Relaxed structures: R-3m Bi2Se3(0001) on Pnnm InS(100)

6 cells of Bi2Se3(0001) on 2 of InS(100), with [1-210] along [001]; the film is strained by −0.7% and −4.7% in the plane and +2.8% along its normal. The learned potential PET-MAD placed the film on the substrate, for up to three pairs of terminations. DFT then relaxed up to 6 Å on each side of the interface, with the rest of the substrate held and the rest of the film rigid, and the same atoms of each slab alone.

The interface (36 Bi, 40 In, 40 S and 54 Se atoms), relaxed in r2SCAN+rVV10:
170
Lattice="3.9544 0 0 0 21.3998 0 0 0 69.12" pbc="T T F"
S 0.004 6.599 7.039
S 0.004 17.299 7.039
In 1.982 6.918 8.372
In 1.982 17.618 8.372
S 1.981 9.19 9.524
S 1.981 19.89 9.524
In 1.972 4.712 10.238
In 1.972 15.412 10.238
In 0.004 9.355 11.08
In 0.004 20.055 11.08
S 3.949 3.404 11.242
S 3.949 14.104 11.242
S 0.005 6.921 11.899
S 0.005 17.621 11.899
In 3.954 1.146 12.378
In 3.954 11.845 12.378
In 1.982 6.64 13.511
In 1.982 17.34 13.511
S 1.977 1.636 13.94
S 1.977 12.336 13.94
S 1.977 9.064 14.109
S 1.977 19.764 14.109
In 1.977 4.075 14.585
In 1.977 14.775 14.585
In 0 9.425 15.708
In 0 20.125 15.708
S 0 3.714 16.184
S 0 14.414 16.184
S 0 6.986 16.353
S 0 17.686 16.353
In 0 1.275 16.829
In 0 11.975 16.829
In 1.977 6.625 17.952
In 1.977 17.325 17.952
S 1.977 1.636 18.428
S 1.977 12.336 18.428
S 1.977 9.064 18.597
S 1.977 19.764 18.597
In 1.977 4.075 19.072
In 1.977 14.775 19.072
In 0 9.425 20.196
In 0 20.125 20.196
S 0 3.714 20.672
S 0 14.414 20.672
S 0 6.986 20.841
S 0 17.686 20.841
In 0 1.275 21.316
In 0 11.975 21.316
In 1.977 6.625 22.44
In 1.977 17.325 22.44
S 1.977 1.636 22.915
S 1.977 12.336 22.915
S 1.977 9.064 23.085
S 1.977 19.764 23.085
In 1.977 4.075 23.56
In 1.977 14.775 23.56
In 0 9.425 24.684
In 0 20.125 24.684
S 0 3.708 25.137
S 0.001 14.422 25.139
S 0.002 7.008 25.364
S 0.005 17.733 25.464
In 0 1.286 25.804
In 0.007 11.995 25.798
In 1.979 6.495 26.921
In 1.983 17.21 27.021
S 1.977 1.587 27.393
S 1.985 12.302 27.391
S 1.98 8.718 28.093
In 1.977 4.018 28.21
In 1.992 14.698 28.296
S 1.979 19.381 28.311
In 0.001 10.016 29.067
In 0.002 20.748 29.169
S 0 3.905 29.739
S 0.016 14.507 29.838
In 0.002 1.639 30.906
In 0.025 12.198 30.925
S 2.003 11.811 32.239
S 1.979 1.505 32.258
Se 0.308 3.2 34.972
Se 2.292 6.763 34.967
Se 0.3 10.325 34.976
Se 2.307 13.933 34.983
Se 0.329 17.463 34.986
Se 2.317 20.986 35.023
Bi 2.293 1.977 36.577
Bi 0.312 5.543 36.58
Bi 2.286 9.11 36.582
Bi 0.324 12.685 36.582
Bi 2.309 16.243 36.593
Bi 0.333 19.793 36.632
Se 0.316 0.748 38.569
Se 2.295 4.308 38.56
Se 0.311 7.872 38.571
Se 2.302 11.444 38.555
Se 0.326 15.001 38.569
Se 2.308 18.568 38.608
Bi 0.322 3.054 40.552
Bi 2.3 6.621 40.552
Bi 0.322 10.187 40.552
Bi 2.3 13.754 40.552
Bi 0.322 17.321 40.552
Bi 2.3 20.887 40.552
Se 2.298 1.847 42.168
Se 0.321 5.413 42.168
Se 2.298 8.98 42.168
Se 0.321 12.546 42.168
Se 2.298 16.113 42.168
Se 0.321 19.68 42.168
Se 0.326 0.724 44.976
Se 2.303 4.291 44.976
Se 0.326 7.857 44.976
Se 2.303 11.424 44.976
Se 0.326 14.991 44.976
Se 2.303 18.557 44.976
Bi 0.328 3.083 46.589
Bi 2.305 6.649 46.589
Bi 0.328 10.216 46.589
Bi 2.305 13.783 46.589
Bi 0.328 17.349 46.589
Bi 2.305 20.916 46.589
Se 2.301 1.88 48.573
Se 0.324 5.447 48.573
Se 2.301 9.014 48.573
Se 0.324 12.58 48.573
Se 2.301 16.147 48.573
Se 0.324 19.713 48.573
Bi 0.322 0.676 50.558
Bi 2.3 4.243 50.558
Bi 0.322 7.81 50.558
Bi 2.3 11.376 50.558
Bi 0.322 14.943 50.558
Bi 2.3 18.509 50.558
Se 0.321 3.035 52.174
Se 2.298 6.602 52.174
Se 0.321 10.169 52.174
Se 2.298 13.735 52.174
Se 0.321 17.302 52.174
Se 2.298 20.869 52.174
Se 2.303 1.913 54.982
Se 0.326 5.48 54.982
Se 2.303 9.046 54.982
Se 0.326 12.613 54.982
Se 2.303 16.18 54.982
Se 0.326 19.746 54.982
Bi 0.328 0.705 56.596
Bi 2.305 4.272 56.596
Bi 0.328 7.838 56.596
Bi 2.305 11.405 56.596
Bi 0.328 14.971 56.596
Bi 2.305 18.538 56.596
Se 0.329 3.038 58.558
Se 2.306 6.604 58.558
Se 0.329 10.171 58.558
Se 2.306 13.738 58.558
Se 0.329 17.304 58.558
Se 2.306 20.871 58.558
Bi 2.303 1.803 60.538
Bi 0.326 5.37 60.538
Bi 2.303 8.936 60.538
Bi 0.326 12.503 60.538
Bi 2.303 16.069 60.538
Bi 0.326 19.636 60.538
Se 0.326 0.59 62.137
Se 2.303 4.156 62.137
Se 0.326 7.723 62.137
Se 2.303 11.289 62.137
Se 0.326 14.856 62.137
Se 2.303 18.423 62.137

The strained slab of R-3m Bi2Se3(0001) alone (36 Bi and 54 Se atoms), relaxed in r2SCAN+rVV10:
90
Lattice="3.9544 0 0 0 21.3998 0 0 0 40.32" pbc="T T F"
Se 0.33 3.197 6.595
Se 2.308 6.764 6.594
Se 0.331 10.334 6.596
Se 2.307 13.898 6.597
Se 0.33 17.464 6.595
Se 2.306 21.033 6.597
Bi 2.308 1.984 8.197
Bi 0.331 5.549 8.195
Bi 2.308 9.118 8.193
Bi 0.33 12.686 8.195
Bi 2.307 16.251 8.193
Bi 0.329 19.817 8.192
Se 0.333 0.746 10.178
Se 2.311 4.316 10.177
Se 0.333 7.882 10.175
Se 2.309 11.448 10.176
Se 0.333 15.016 10.178
Se 2.308 18.581 10.174
Bi 0.332 3.078 12.141
Bi 2.309 6.645 12.141
Bi 0.332 10.212 12.141
Bi 2.309 13.778 12.141
Bi 0.332 17.345 12.141
Bi 2.309 20.912 12.141
Se 2.308 1.871 13.757
Se 0.331 5.437 13.757
Se 2.308 9.004 13.757
Se 0.331 12.571 13.757
Se 2.308 16.137 13.757
Se 0.331 19.704 13.757
Se 0.336 0.748 16.565
Se 2.313 4.315 16.565
Se 0.336 7.882 16.565
Se 2.313 11.448 16.565
Se 0.336 15.015 16.565
Se 2.313 18.581 16.565
Bi 0.338 3.107 18.178
Bi 2.315 6.673 18.178
Bi 0.338 10.24 18.178
Bi 2.315 13.807 18.178
Bi 0.338 17.373 18.178
Bi 2.315 20.94 18.178
Se 2.311 1.904 20.162
Se 0.334 5.471 20.162
Se 2.311 9.038 20.162
Se 0.334 12.604 20.162
Se 2.311 16.171 20.162
Se 0.334 19.738 20.162
Bi 0.332 0.701 22.147
Bi 2.309 4.267 22.147
Bi 0.332 7.834 22.147
Bi 2.309 11.4 22.147
Bi 0.332 14.967 22.147
Bi 2.309 18.534 22.147
Se 0.331 3.06 23.763
Se 2.308 6.626 23.763
Se 0.331 10.193 23.763
Se 2.308 13.759 23.763
Se 0.331 17.326 23.763
Se 2.308 20.893 23.763
Se 2.313 1.937 26.571
Se 0.336 5.504 26.571
Se 2.313 9.07 26.571
Se 0.336 12.637 26.571
Se 2.313 16.204 26.571
Se 0.336 19.77 26.571
Bi 0.338 0.729 28.184
Bi 2.315 4.296 28.184
Bi 0.338 7.862 28.184
Bi 2.315 11.429 28.184
Bi 0.338 14.996 28.184
Bi 2.315 18.562 28.184
Se 0.338 3.062 30.147
Se 2.315 6.629 30.147
Se 0.338 10.195 30.147
Se 2.315 13.762 30.147
Se 0.338 17.328 30.147
Se 2.315 20.895 30.147
Bi 2.313 1.827 32.127
Bi 0.336 5.394 32.127
Bi 2.313 8.96 32.127
Bi 0.336 12.527 32.127
Bi 2.313 16.094 32.127
Bi 0.336 19.66 32.127
Se 0.335 0.614 33.726
Se 2.313 4.18 33.726
Se 0.335 7.747 33.726
Se 2.313 11.314 33.726
Se 0.335 14.88 33.726
Se 2.313 18.447 33.726
